Relaxed crystal structures

Si3As4 (P-43m), relaxed in HSE06:
{"group": "P-43m", "cell": {"a": 5.318}, "sites": [["Si", "3c", 0, 0.5, 0.5], ["As", "4e", 0.2236, 0.2236, 0.2236]]}

Be3As2 (I-42d), relaxed in HSE06:
{"group": "I-42d", "cell": {"a": 5.296, "c": 10.442}, "sites": [["Be", "4a", 0, 0, 0], ["Be", "8c", 0, 0, 0.2473], ["As", "8d", 0.2515, 0.25, 0.125]]}

GeSi7 (P63mc), relaxed in HSE06:
{"group": "P6_3mc", "cell": {"a": 7.718, "c": 12.659}, "sites": [["Ge", "2a", 0, 0, 0], ["Si", "6c", 0.5, 0.5, -0.0004], ["Si", "2a", 0, 0, 0.1894], ["Si", "6c", 0.4983, 0.5017, 0.1853], ["Ge", "2b", "2/3", "1/3", 0.2488], ["Si", "6c", 0.1673, 0.8327, 0.2489], ["Si", "2b", "2/3", "1/3", 0.439], ["Si", "6c", 0.1687, 0.8313, 0.4365]]}

GeSi7 (R-3m), relaxed in HSE06:
{"group": "R-3m", "cell": {"a": 7.734, "c": 18.939}, "sites": [["Ge", "6c", 0, 0, 0.064], ["Si", "6c", 0, 0, 0.4376], ["Si", "18h", 0.5, 0.5, 0.0625], ["Si", "18h", 0.8315, 0.1685, 0.1046]]}
